Relaxed structures: Si0.4375Ge0.5625/Si0.4375Ge0.4375Sn0.125 on Si0.4375Ge0.5625(001)

Each layer is strained to the substrate's lattice, and an alloy is one quasirandom cell.

Bulk Si0.4375Ge0.4375Sn0.125, strained in its (001) plane (14 Ge, 14 Si and 4 Sn atoms), relaxed in r2SCAN+rVV10:
32
Lattice="7.856 0 0 0 7.856 0 0 0 11.4799" pbc="T T T"
Ge 7.855 7.817 0.732
Ge 3.939 0.016 0.808
Sn 3.96 3.886 0.844
Si 7.814 3.971 0.77
Si 1.954 7.782 2.116
Si 1.822 4.021 2.171
Ge 5.912 7.817 2.244
Si 6.023 3.97 2.298
Sn 1.95 1.961 3.615
Ge 1.939 5.91 3.624
Ge 5.908 1.989 3.653
Si 5.916 5.872 3.657
Si 3.967 5.859 4.993
Si 7.815 5.901 5.042
Si 4.005 2.006 5.104
Ge 7.782 1.958 5.157
Si 3.938 3.963 6.432
Si 7.847 3.967 6.433
Ge 3.968 7.83 6.409
Si 7.82 7.818 6.408
Si 1.95 4.021 7.736
Ge 1.907 7.761 7.75
Ge 5.956 0.027 7.868
Ge 5.906 3.901 7.858
Si 1.838 5.862 9.165
Ge 5.994 5.894 9.22
Sn 1.946 1.985 9.279
Si 5.928 1.957 9.319
Sn 3.888 5.952 10.615
Ge 0.011 5.851 10.732
Ge 4.046 1.875 10.76
Ge 7.757 2.005 10.866

A superlattice of the two layers (47 Ge, 43 Si and 6 Sn atoms), relaxed in r2SCAN:
96
Lattice="7.856 0 0 0 7.856 0 0 0 33.8411" pbc="T T T"
Ge 3.951 3.961 0.665
Ge 7.847 3.99 0.696
Ge 3.981 7.83 0.656
Si 7.818 7.794 0.758
Ge 1.972 3.96 2.104
Ge 5.897 3.986 2.136
Ge 1.964 7.823 2.075
Si 5.903 7.8 2.107
Ge 5.898 1.925 3.48
Ge 1.966 1.954 3.508
Si 1.953 5.902 3.497
Si 5.909 5.931 3.514
Si 0.005 5.929 4.843
Si 7.852 1.93 4.884
Si 3.939 1.952 4.868
Ge 3.928 5.904 4.855
Ge 3.957 3.903 6.25
Ge 7.83 3.94 6.208
Si 0.004 7.845 6.239
Ge 3.926 0.025 6.281
Ge 1.953 3.945 7.642
Si 5.905 3.947 7.634
Si 1.93 7.838 7.618
Si 5.927 7.836 7.611
Ge 1.926 1.925 9.022
Ge 5.929 1.957 8.99
Si 1.957 5.928 8.989
Si 5.898 5.898 8.959
Ge 3.934 1.946 10.408
Si 7.847 1.938 10.415
Ge 3.935 5.912 10.351
Ge 7.846 5.916 10.362
Si 7.823 0.017 11.756
Ge 3.924 3.942 11.794
Ge 7.855 3.906 11.769
Ge 3.953 7.842 11.849
Ge 1.95 3.947 13.223
Ge 5.9 3.938 13.215
Ge 1.887 7.834 13.182
Si 5.958 7.843 13.175
Si 5.955 5.933 14.533
Ge 1.931 1.946 14.636
Ge 5.918 1.916 14.618
Si 1.896 5.906 14.593
Ge 3.95 5.983 15.819
Si 3.926 1.863 15.949
Si 7.823 5.872 15.977
Si 7.848 1.986 16.067
Sn 3.948 3.948 17.382
Si 7.817 3.962 17.396
Ge 3.92 7.827 17.38
Ge 7.854 7.826 17.392
Si 1.964 7.745 18.744
Si 1.839 4.051 18.776
Si 5.995 3.96 18.889
Ge 5.882 7.828 18.854
Sn 1.977 1.965 20.191
Ge 5.881 1.994 20.262
Ge 1.937 5.902 20.266
Si 5.907 5.869 20.252
Si 3.972 5.855 21.611
Si 3.997 2.008 21.726
Ge 7.791 1.959 21.729
Si 7.8 5.899 21.653
Si 3.937 3.964 23.047
Si 7.844 3.958 23.029
Ge 3.966 7.828 23.023
Si 7.817 7.825 23.006
Si 1.945 4.022 24.337
Ge 1.901 7.764 24.359
Ge 5.957 0.032 24.478
Ge 5.909 3.897 24.462
Si 1.836 5.859 25.769
Ge 5.995 5.891 25.826
Sn 1.948 1.993 25.888
Si 5.929 1.961 25.928
Sn 3.886 5.938 27.224
Ge 0.014 5.847 27.339
Ge 4.051 1.886 27.372
Ge 7.756 2.012 27.472
Ge 0.003 7.819 28.805
Ge 3.942 0.016 28.884
Si 7.817 3.971 28.866
Sn 3.964 3.885 28.961
Si 1.955 7.796 30.186
Si 1.815 4.01 30.281
Ge 5.92 7.811 30.316
Si 6.038 3.976 30.409
Sn 1.938 1.945 31.731
Ge 5.929 1.972 31.734
Ge 1.939 5.93 31.689
Si 5.929 5.891 31.763
Si 3.95 5.89 33.059
Si 7.845 5.949 33.135
Si 4.028 1.975 33.169
Ge 7.768 1.909 33.288
